Relaxed structures from a DFT study of cyclo[CCCH(O)CHCHCH] adsorbed on Mo(110)

They can include metastable forms and reference structures, such as a clean host or a free molecule. Learned potentials proposed many of the starting structures, and made any amorphous part.

A slab (C6H4Mo64O), relaxed in rev-vdW-DF2 with the first 32 atoms held:
75
Lattice="10.9074 0 0 -3.6358 10.2836 0 0 0 22.5" pbc="T T F"
Mo 0 0 6
Mo 2.727 0 6
Mo 5.454 0 6
Mo 8.181 0 6
Mo -0.909 2.571 6
Mo 1.818 2.571 6
Mo 4.545 2.571 6
Mo 7.272 2.571 6
Mo -1.818 5.142 6
Mo 0.909 5.142 6
Mo 3.636 5.142 6
Mo 6.363 5.142 6
Mo -2.727 7.713 6
Mo 0 7.713 6
Mo 2.727 7.713 6
Mo 5.454 7.713 6
Mo 0.909 1.285 8.226
Mo 3.636 1.285 8.226
Mo 6.363 1.285 8.226
Mo 9.089 1.285 8.226
Mo 0 3.856 8.226
Mo 2.727 3.856 8.226
Mo 5.454 3.856 8.226
Mo 8.181 3.856 8.226
Mo -0.909 6.427 8.226
Mo 1.818 6.427 8.226
Mo 4.545 6.427 8.226
Mo 7.272 6.427 8.226
Mo -1.818 8.998 8.226
Mo 0.909 8.998 8.226
Mo 3.636 8.998 8.226
Mo 6.363 8.998 8.226
Mo 5.459 0.003 10.449
Mo 9.079 5.136 10.446
Mo 0.931 5.16 10.428
Mo 0.003 7.716 10.44
Mo 4.533 10.269 10.444
Mo 2.707 0.015 10.484
Mo 10.894 0 10.463
Mo -0.896 2.542 10.495
Mo 1.817 2.586 10.5
Mo 4.543 2.574 10.482
Mo 7.292 2.562 10.48
Mo 3.645 5.149 10.461
Mo 6.361 5.138 10.452
Mo -2.723 7.703 10.451
Mo 2.727 7.721 10.461
Mo 5.449 7.708 10.467
Mo 3.707 1.292 12.627
Mo 6.389 1.284 12.607
Mo 5.482 3.845 12.602
Mo 0.01 3.947 12.575
Mo 1.83 6.435 12.577
Mo 4.531 6.387 12.594
Mo 7.298 6.388 12.605
Mo -0.901 6.459 12.593
Mo -1.795 8.892 12.597
Mo 0.923 9.003 12.592
Mo 3.632 9.026 12.602
Mo 6.319 8.986 12.552
Mo 9.098 1.289 12.693
Mo 2.679 3.837 12.726
Mo 8.129 3.944 12.66
Mo 0.9 1.015 12.906
O 9.555 3.019 14.019
C 1.063 2.978 14.118
C 2.284 2.234 14.23
C 2.236 0.971 14.907
C -0.19 2.667 14.93
C -0.24 1.169 14.959
C 0.957 0.411 15.177
H 3.139 0.403 15.156
H 9.725 0.716 15.295
H -2.747 9.676 15.567
H -0.366 3.24 15.858

A slab (C6H4Mo64O), relaxed in rev-vdW-DF2 with the first 32 atoms held:
75
Lattice="10.9074 0 0 -3.6358 10.2836 0 0 0 22.5" pbc="T T F"
Mo 0 0 6
Mo 2.727 0 6
Mo 5.454 0 6
Mo 8.181 0 6
Mo -0.909 2.571 6
Mo 1.818 2.571 6
Mo 4.545 2.571 6
Mo 7.272 2.571 6
Mo -1.818 5.142 6
Mo 0.909 5.142 6
Mo 3.636 5.142 6
Mo 6.363 5.142 6
Mo -2.727 7.713 6
Mo 0 7.713 6
Mo 2.727 7.713 6
Mo 5.454 7.713 6
Mo 0.909 1.285 8.226
Mo 3.636 1.285 8.226
Mo 6.363 1.285 8.226
Mo 9.089 1.285 8.226
Mo 0 3.856 8.226
Mo 2.727 3.856 8.226
Mo 5.454 3.856 8.226
Mo 8.181 3.856 8.226
Mo -0.909 6.427 8.226
Mo 1.818 6.427 8.226
Mo 4.545 6.427 8.226
Mo 7.272 6.427 8.226
Mo -1.818 8.998 8.226
Mo 0.909 8.998 8.226
Mo 3.636 8.998 8.226
Mo 6.363 8.998 8.226
Mo 0.018 0.041 10.424
Mo -0.008 7.71 10.445
Mo -0.897 10.281 10.447
Mo 8.198 0.004 10.494
Mo -0.915 2.59 10.464
Mo 1.825 2.577 10.461
Mo 4.552 2.565 10.453
Mo 7.274 2.57 10.485
Mo 0.897 5.135 10.462
Mo 3.633 5.116 10.453
Mo 6.358 5.15 10.472
Mo 9.065 5.151 10.469
Mo 2.729 7.697 10.452
Mo 5.434 7.719 10.499
Mo 8.173 7.705 10.45
Mo 1.847 10.258 10.479
Mo 1.762 6.379 12.55
Mo 0.913 1.326 12.567
Mo 3.657 1.3 12.593
Mo 6.393 1.32 12.635
Mo -0.027 3.825 12.603
Mo 2.733 3.83 12.6
Mo 5.455 3.856 12.624
Mo 8.147 3.892 12.601
Mo 4.528 6.317 12.617
Mo -0.962 6.443 12.593
Mo -1.743 9.027 12.581
Mo 0.852 8.989 12.594
Mo 6.495 9.081 12.572
Mo 9.087 1.249 12.727
Mo 7.276 6.471 12.721
Mo 3.507 8.797 12.84
C 5.204 9.779 14.108
C 7.609 0.216 14.221
O 6.659 7.894 14.293
C 4.258 7.725 14.754
C 5.527 8.529 14.948
C 2.906 9.808 14.92
H 4.307 6.651 15.031
C 3.026 8.402 15.096
H 5.617 0.028 15.21
H 2.168 7.836 15.468
H 5.823 8.715 15.999

A slab (C6H4Mo64O), relaxed in rev-vdW-DF2 with the first 32 atoms held:
75
Lattice="10.9074 0 0 -3.6358 10.2836 0 0 0 22.5" pbc="T T F"
Mo 0 0 6
Mo 2.727 0 6
Mo 5.454 0 6
Mo 8.181 0 6
Mo -0.909 2.571 6
Mo 1.818 2.571 6
Mo 4.545 2.571 6
Mo 7.272 2.571 6
Mo -1.818 5.142 6
Mo 0.909 5.142 6
Mo 3.636 5.142 6
Mo 6.363 5.142 6
Mo -2.727 7.713 6
Mo 0 7.713 6
Mo 2.727 7.713 6
Mo 5.454 7.713 6
Mo 0.909 1.285 8.226
Mo 3.636 1.285 8.226
Mo 6.363 1.285 8.226
Mo 9.089 1.285 8.226
Mo 0 3.856 8.226
Mo 2.727 3.856 8.226
Mo 5.454 3.856 8.226
Mo 8.181 3.856 8.226
Mo -0.909 6.427 8.226
Mo 1.818 6.427 8.226
Mo 4.545 6.427 8.226
Mo 7.272 6.427 8.226
Mo -1.818 8.998 8.226
Mo 0.909 8.998 8.226
Mo 3.636 8.998 8.226
Mo 6.363 8.998 8.226
Mo 7.261 2.552 10.45
Mo 6.343 5.093 10.43
Mo -2.717 7.756 10.444
Mo 2.748 0.022 10.45
Mo 10.904 0.001 10.477
Mo 1.809 2.574 10.468
Mo 4.527 2.553 10.455
Mo 9.981 2.579 10.468
Mo -1.783 5.121 10.451
Mo 0.911 5.15 10.452
Mo 3.626 5.14 10.462
Mo -0.006 7.723 10.479
Mo 2.72 7.719 10.463
Mo 5.449 7.707 10.489
Mo 1.825 10.281 10.463
Mo 4.558 10.274 10.473
Mo 7.391 6.381 12.422
Mo 0.897 1.307 12.574
Mo 3.66 1.306 12.586
Mo 6.368 1.297 12.588
Mo 9.093 1.279 12.631
Mo -0.005 3.87 12.623
Mo 2.732 3.882 12.592
Mo 5.49 3.95 12.649
Mo 1.834 6.439 12.612
Mo 0.864 9 12.623
Mo 3.597 9.048 12.607
Mo -0.909 6.381 12.657
Mo 4.446 6.522 12.706
Mo -1.801 9.009 12.663
Mo 8.218 3.78 12.775
Mo 6.357 9.002 12.783
C 5.92 5.633 14.019
C 6.173 7.042 14.105
O 7.774 8.777 14.361
C 8.486 6.404 14.512
C 6.777 4.576 14.627
C 8.156 4.983 14.812
H -1.419 6.695 14.906
C 7.419 7.475 14.89
H 6.365 3.833 15.318
H 8.758 4.437 15.548
H 7.278 7.588 15.984

A slab (C6H4Mo64O), relaxed in rev-vdW-DF2 with the first 32 atoms held:
75
Lattice="10.9074 0 0 -3.6358 10.2836 0 0 0 22.5" pbc="T T F"
Mo 0 0 6
Mo 2.727 0 6
Mo 5.454 0 6
Mo 8.181 0 6
Mo -0.909 2.571 6
Mo 1.818 2.571 6
Mo 4.545 2.571 6
Mo 7.272 2.571 6
Mo -1.818 5.142 6
Mo 0.909 5.142 6
Mo 3.636 5.142 6
Mo 6.363 5.142 6
Mo -2.727 7.713 6
Mo 0 7.713 6
Mo 2.727 7.713 6
Mo 5.454 7.713 6
Mo 0.909 1.285 8.226
Mo 3.636 1.285 8.226
Mo 6.363 1.285 8.226
Mo 9.089 1.285 8.226
Mo 0 3.856 8.226
Mo 2.727 3.856 8.226
Mo 5.454 3.856 8.226
Mo 8.181 3.856 8.226
Mo -0.909 6.427 8.226
Mo 1.818 6.427 8.226
Mo 4.545 6.427 8.226
Mo 7.272 6.427 8.226
Mo -1.818 8.998 8.226
Mo 0.909 8.998 8.226
Mo 3.636 8.998 8.226
Mo 6.363 8.998 8.226
Mo 9.983 2.542 10.428
Mo 7.27 2.568 10.433
Mo 5.441 0.007 10.485
Mo 1.794 2.539 10.459
Mo 4.57 2.558 10.453
Mo -1.811 5.137 10.456
Mo 6.358 5.149 10.473
Mo 0.903 5.153 10.463
Mo 3.649 5.17 10.467
Mo -2.725 7.71 10.471
Mo 0.004 7.716 10.463
Mo 2.726 7.709 10.491
Mo 5.458 7.732 10.465
Mo -0.916 10.278 10.476
Mo 4.535 10.274 10.464
Mo 7.26 10.268 10.452
Mo 2.77 3.822 12.445
Mo 6.365 1.315 12.583
Mo 9.091 1.296 12.57
Mo -0.071 3.839 12.647
Mo 8.171 3.873 12.591
Mo -0.918 6.461 12.6
Mo 7.288 6.463 12.584
Mo -1.783 9.022 12.61
Mo 0.908 9.007 12.618
Mo 3.659 8.95 12.622
Mo 6.373 9.037 12.606
Mo 0.967 1.353 12.725
Mo 5.579 3.872 12.656
Mo 1.793 6.44 12.735
Mo 4.535 6.438 12.7
Mo 3.618 1.323 12.755
C 1.273 4.374 14.132
O 4.861 4.928 14.319
C 2.465 5.086 14.261
C 3.521 2.864 14.543
C 0.989 2.959 14.548
C 2.236 2.142 14.695
C 3.642 4.403 14.902
H 4.385 2.336 14.982
H 0.229 2.778 15.318
H 2.186 1.351 15.453
H 3.714 4.54 15.999
